Relaxed crystal structures

Sn2NbO4 (P42/m), relaxed in r2SCAN:
{"group": "P4_2/m", "cell": {"a": 8.79, "c": 5.901}, "sites": [["Nb", "4i", 0, 0.5, 0.2263], ["Sn", "4j", 0.1618, 0.1574, 0], ["Sn", "4j", 0.3597, 0.6725, 0], ["O", "4j", 0.1181, 0.6358, 0], ["O", "4j", 0.401, 0.1261, 0], ["O", "8k", 0.663, 0.1598, 0.2556]]}

RbNbO3 (P42/m), relaxed in r2SCAN:
{"group": "P4_2/m", "cell": {"a": 7.875, "c": 5.565}, "sites": [["Nb", "4j", 0.2004, 0.1106, 0], ["O", "4j", 0.3843, 0.2415, 0], ["O", "8k", 0.053, 0.2345, 0.2428], ["Rb", "4j", 0.4242, 0.2342, 0.5]]}

KNbO3 (P-1), relaxed in r2SCAN:
{"group": "P-1", "cell": {"a": 5.074, "b": 8.139, "c": 8.698, "alpha": 114.4, "beta": 93.45, "gamma": 94.94}, "sites": [["K", "1a", 0, 0, 0], ["K", "1b", 0, 0, 0.5], ["K", "2i", 0.4107, 0.6989, 0.0923], ["Nb", "2i", 0.0269, 0.5142, 0.3081], ["Nb", "2i", 0.4967, 0.276, 0.3503], ["O", "2i", 0.1016, 0.383, 0.8211], ["O", "2i", 0.2154, 0.7265, 0.7832], ["O", "2i", 0.2373, 0.4234, 0.5087], ["O", "2i", 0.283, 0.7277, 0.4595], ["O", "2i", 0.3001, 0.3764, 0.1962], ["O", "2i", 0.336, 0.048, 0.261]]}

Rb2NbO3 (C2/m), relaxed in r2SCAN:
{"group": "C2/m", "cell": {"a": 7.423, "b": 10.812, "c": 5.512, "beta": 92.17}, "sites": [["Nb", "4i", 0.0789, 0, 0.2261], ["O", "4g", 0, 0.1439, 0], ["O", "4h", 0, 0.1164, 0.5], ["O", "4i", 0.3262, 0, 0.2107], ["Rb", "8j", 0.6466, 0.1625, 0.2548]]}

Rb2NbO3 (C2/m), relaxed in r2SCAN:
{"group": "C2/m", "cell": {"a": 7.601, "b": 10.657, "c": 7.443, "beta": 116.73}, "sites": [["Nb", "4i", 0.1698, 0, 0.1715], ["O", "4g", 0, 0.144, 0], ["O", "4i", 0.3993, 0, 0.1449], ["O", "4i", 0.1566, 0, 0.412], ["Rb", "8j", 0.7362, 0.154, 0.2373]]}

NaNbO3 (P-1), relaxed in r2SCAN:
{"group": "P-1", "cell": {"a": 4.999, "b": 7.918, "c": 8.819, "alpha": 120.87, "beta": 98.91, "gamma": 89.53}, "sites": [["Na", "1a", 0, 0, 0], ["Na", "1b", 0, 0, 0.5], ["Na", "2i", 0.4959, 0.7132, 0.042], ["Nb", "2i", -0.0099, 0.4992, 0.2999], ["Nb", "2i", 0.4993, 0.249, 0.3394], ["O", "2i", 0.2, 0.4233, 0.8379], ["O", "2i", 0.2364, 0.7663, 0.8011], ["O", "2i", 0.2532, 0.4271, 0.5086], ["O", "2i", 0.2313, 0.7414, 0.4673], ["O", "2i", 0.2576, 0.3338, 0.1782], ["O", "2i", 0.3371, 0.0069, 0.2375]]}

NaNbO3 (Cc), relaxed in r2SCAN:
{"group": "Cc", "cell": {"a": 16.181, "b": 5.005, "c": 16.329, "beta": 113.43}, "sites": [["Nb", "4a", 0.9058, 0.0533, 0.9006], ["Nb", "4a", 0.0855, 0.9615, 0.1051], ["Nb", "4a", 0.0495, 0.555, 0.928], ["Nb", "4a", 0.9429, 0.4567, 0.076], ["O", "4a", 0.1847, 0.0894, 0.1899], ["O", "4a", 0.8076, 0.9163, 0.8172], ["O", "4a", -0.0061, 0.1507, 0.1451], ["O", "4a", 0.9975, 0.8589, 0.8581], ["O", "4a", 0.0381, 0.2644, 0.0123], ["O", "4a", 0.9546, 0.7607, 0.9937], ["O", "4a", 0.8561, 0.2719, 0.9702], ["O", "4a", 0.1339, 0.7734, 0.0284], ["O", "4a", 0.9353, 0.3565, 0.845], ["O", "4a", 0.0573, 0.654, 0.1591], ["O", "4a", 0.1263, 0.4075, 0.8865], ["O", "4a", 0.8653, 0.5864, 0.1192], ["Na", "4a", -0.0112, 0.8509, 0.2477], ["Na", "4a", 0.6664, 0.0623, 0.7729], ["Na", "4a", 0.3246, 0.9242, 0.2314], ["Na", "4a", 0.2271, 1.0615, -0.0157]]}

NaNbO3 (P-1), relaxed in r2SCAN:
{"group": "P-1", "cell": {"a": 5.027, "b": 7.993, "c": 9.295, "alpha": 123.55, "beta": 102.51, "gamma": 85.72}, "sites": [["Na", "1a", 0, 0, 0], ["Na", "1f", 0.5, 0, 0.5], ["Na", "2i", 0.5418, 0.7088, 0.0241], ["Nb", "2i", 0.9721, 0.5101, 0.3134], ["Nb", "2i", 0.5095, 0.25, 0.3307], ["O", "2i", 0.238, 0.4235, 0.8249], ["O", "2i", 0.2407, 0.7688, 0.8015], ["O", "2i", 0.2596, 0.4271, 0.5074], ["O", "2i", 0.225, 0.7441, 0.4737], ["O", "2i", 0.2366, 0.3335, 0.1857], ["O", "2i", 0.371, 0.0004, 0.2301]]}

NaNbO3 (Pcca), relaxed in r2SCAN:
{"group": "Pcca", "cell": {"a": 14.371, "b": 7.396, "c": 5.173}, "sites": [["Nb", "8f", 0.9051, 0.1415, 0.047], ["O", "8f", 0.8343, 0.333, 0.9554], ["O", "8f", 0.8473, 0.0676, 0.3618], ["O", "4c", 0, 0.897, 0.25], ["O", "4c", 0, 0.2703, 0.25], ["Na", "8f", 0.8331, 0.3572, 0.5129]]}

KNbO3 (P2/c), relaxed in r2SCAN:
{"group": "P2/c", "cell": {"a": 8.548, "b": 5.091, "c": 16.013, "beta": 112.42}, "sites": [["K", "2f", 0.5, 0.9327, 0.25], ["K", "2e", 0, 0.8728, 0.25], ["K", "4g", 0.604, 0.4367, 0.1089], ["Nb", "4g", 0.8127, 0.0416, 0.0182], ["Nb", "4g", 0.8432, 0.546, 0.8935], ["O", "4g", 0.3047, 0.0704, 0.9179], ["O", "4g", 0.2905, 0.1567, 0.1001], ["O", "4g", 0.0055, 0.249, 0.9594], ["O", "4g", 0.9783, 0.2483, 0.1213], ["O", "4g", 0.7039, 0.3516, 0.9576], ["O", "4g", 0.74, 0.4236, 0.7813]]}

NaNbO3 (P2/c), relaxed in r2SCAN:
{"group": "P2/c", "cell": {"a": 7.855, "b": 5.031, "c": 14.841, "beta": 111.5}, "sites": [["Na", "2f", 0.5, 0.9181, 0.25], ["Na", "2e", 0, 0.916, 0.25], ["Na", "4g", 0.619, 0.4773, 0.1105], ["Nb", "4g", 0.7936, 0.0449, 0.0174], ["Nb", "4g", 0.8345, 0.5486, 0.8859], ["O", "4g", 0.3242, 0.0682, 0.9086], ["O", "4g", 0.3124, 0.1455, 0.1107], ["O", "4g", 0.0069, 0.2485, 0.9586], ["O", "4g", 0.9747, 0.2456, 0.1318], ["O", "4g", 0.6833, 0.3712, 0.9611], ["O", "4g", 0.7284, 0.4006, 0.7694]]}

NaNbO3 (P2/c), relaxed in r2SCAN:
{"group": "P2/c", "cell": {"a": 7.97, "b": 5.083, "c": 14.481, "beta": 104.79}, "sites": [["Na", "4g", 0.2128, -0.0048, 0.2424], ["Na", "4g", 0.5788, 0.5126, 0.1163], ["Nb", "4g", 0.7991, 0.052, 0.0282], ["Nb", "4g", 0.8501, 0.5509, 0.8951], ["O", "4g", 0.3361, 0.0584, 0.8995], ["O", "4g", 0.2841, 0.1365, 0.0951], ["O", "4g", 0.0077, 0.2508, 0.9548], ["O", "4g", 0.9716, 0.2302, 0.1358], ["O", "4g", 0.6992, 0.3778, 0.9773], ["O", "4g", 0.737, 0.4445, 0.7782]]}

KNbO3 (C2/c), relaxed in PBEsol:
{"group": "C2/c", "cell": {"a": 16.956, "b": 5.069, "c": 17.556, "beta": 111.44}, "sites": [["K", "4e", 0, 0.855, 0.25], ["K", "4c", 0.25, 0.25, 0], ["K", "8f", 0.665, 0.1305, 0.7652], ["Nb", "8f", 0.9093, 0.0461, 0.9132], ["Nb", "8f", 0.0386, 0.549, 0.9227], ["O", "8f", 0.8085, 0.9196, 0.8497], ["O", "8f", 0.1053, 0.4228, 0.8723], ["O", "8f", 0.9294, 0.3431, 0.8564], ["O", "8f", 0.981, 0.8421, 0.8592], ["O", "8f", 0.0395, 0.2513, 0.003], ["O", "8f", 0.8758, 0.2469, 0.9917]]}

KNbO3 (P21/c), relaxed in PBEsol:
{"group": "P2_1/c", "cell": {"a": 5.057, "b": 14.554, "c": 8.651, "beta": 93.26}, "sites": [["K", "4e", 0.8813, 0.2447, 0.8019], ["K", "4e", 0.3904, 0.1028, 0.5133], ["Nb", "4e", 0.0276, 0.0041, 0.8021], ["Nb", "4e", 0.543, 0.8876, 0.941], ["O", "4e", 0.1199, 0.9465, 0.37], ["O", "4e", 0.1664, 0.1183, 0.191], ["O", "4e", 0.2529, 0.9631, 0.0412], ["O", "4e", 0.24, 0.1139, 0.8646], ["O", "4e", 0.3304, 0.9352, 0.747], ["O", "4e", 0.4202, 0.7726, 0.9487]]}

NaNbO3 (P-1), relaxed in PBEsol:
{"group": "P-1", "cell": {"a": 5.015, "b": 7.915, "c": 14.032, "alpha": 80.03, "beta": 88.51, "gamma": 88.47}, "sites": [["Na", "2i", 0.0018, 0.4899, 0.3878], ["Na", "2i", 0.0373, 0.0015, 0.1079], ["Na", "2i", 0.4215, 0.2088, 0.7652], ["Na", "2i", 0.4315, 0.7011, 0.7433], ["Nb", "2i", 0.0391, 0.5585, 0.111], ["Nb", "2i", 0.0601, 0.9485, 0.3857], ["Nb", "2i", 0.443, 0.2186, 0.4842], ["Nb", "2i", 0.4635, 0.2769, 0.0224], ["O", "2i", 0.0661, 0.0478, 0.7323], ["O", "2i", 0.1102, 0.2762, 0.5393], ["O", "2i", 0.1198, 0.4485, 0.7729], ["O", "2i", 0.1431, 0.2218, 0.9659], ["O", "2i", 0.2514, 0.1585, 0.3686], ["O", "2i", 0.2499, 0.5485, 0.9579], ["O", "2i", 0.2521, 0.9541, 0.5414], ["O", "2i", 0.2582, 0.3532, 0.133], ["O", "2i", 0.338, 0.7099, 0.1056], ["O", "2i", 0.3782, 0.8055, 0.3884], ["O", "2i", 0.4262, 0.9172, 0.9052], ["O", "2i", 0.4407, 0.5916, 0.5904]]}

InNbO3 (P2/c), relaxed in PBEsol:
{"group": "P2/c", "cell": {"a": 8.675, "b": 5.011, "c": 16.791, "beta": 115.99}, "sites": [["In", "2f", 0.5, 0.9548, 0.25], ["In", "2e", 0, 0.9894, 0.25], ["In", "4g", 0.6076, 0.4881, 0.1136], ["Nb", "4g", 0.8136, 0.0406, 0.0146], ["Nb", "4g", 0.8394, 0.5401, 0.8937], ["O", "4g", 0.3015, 0.1034, 0.9301], ["O", "4g", 0.2881, 0.1539, 0.1025], ["O", "4g", 0.0025, 0.2482, 0.9641], ["O", "4g", 0.9823, 0.2464, 0.1187], ["O", "4g", 0.695, 0.3475, 0.9486], ["O", "4g", 0.7254, 0.4118, 0.7832]]}

RbNbO3 (P2/c), relaxed in r2SCAN:
{"group": "P2/c", "cell": {"a": 8.906, "b": 5.104, "c": 16.665, "beta": 113.15}, "sites": [["Rb", "2f", 0.5, 0.9443, 0.25], ["Rb", "2e", 0, 0.8615, 0.25], ["Rb", "4g", 0.6006, 0.43, 0.1089], ["Nb", "4g", 0.8215, 0.0427, 0.018], ["Nb", "4g", 0.8462, 0.5457, 0.8969], ["O", "4g", 0.2938, 0.0721, 0.9226], ["O", "4g", 0.2796, 0.1573, 0.096], ["O", "4g", 0.0038, 0.2485, 0.9603], ["O", "4g", 0.9809, 0.2505, 0.117], ["O", "4g", 0.7134, 0.3481, 0.9575], ["O", "4g", 0.7423, 0.433, 0.7873]]}
